Relaxed crystal structures

Ni3Ge2 (P-6m2), relaxed in PBEsol:
{"group": "P-6m2", "cell": {"a": 3.873, "c": 4.871}, "sites": [["Ni", "2g", 0, 0, 0.2546], ["Ni", "1e", "2/3", "1/3", 0], ["Ge", "1c", "1/3", "2/3", 0], ["Ge", "1f", "2/3", "1/3", 0.5]]}

Rh3Ge2 (Pnma), relaxed in r2SCAN:
{"group": "Pnma", "cell": {"a": 6.906, "b": 5.442, "c": 8.075}, "sites": [["Rh", "8d", 0.2751, 0.0012, 0.1177], ["Rh", "4c", 0.9283, 0.25, 0.1192], ["Ge", "4c", 0.5743, 0.25, 0.1018], ["Ge", "4c", 0.5969, 0.25, 0.6464]]}

Cu3Ge2 (Pnma), relaxed in r2SCAN:
{"group": "Pnma", "cell": {"a": 6.918, "b": 5.044, "c": 8.033}, "sites": [["Cu", "8d", 0.228, -0.0016, 0.1286], ["Cu", "4c", 0.9011, 0.25, 0.1367], ["Ge", "4c", 0.5461, 0.25, 0.0781], ["Ge", "4c", 0.6001, 0.25, 0.6363]]}

Ni3Ge2 (Pmmn), relaxed in r2SCAN:
{"group": "Pmmn", "origin": 2, "cell": {"a": 3.769, "b": 4.926, "c": 6.706}, "sites": [["Ni", "4e", 0.25, -0.0015, 0.2659], ["Ni", "2a", 0.25, 0.25, 0.9172], ["Ge", "2b", 0.25, 0.75, 0.877], ["Ge", "2a", 0.25, 0.25, 0.567]]}

Ni3Ge2 (Pmma), relaxed in r2SCAN:
{"group": "Pmma", "cell": {"a": 4.941, "b": 3.787, "c": 6.688}, "sites": [["Ni", "2a", 0, 0, 0], ["Ni", "2d", 0, 0.5, 0.5], ["Ni", "2e", 0.25, 0, 0.3291], ["Ge", "2e", 0.25, 0, 0.6796], ["Ge", "2f", 0.25, 0.5, 0.129]]}
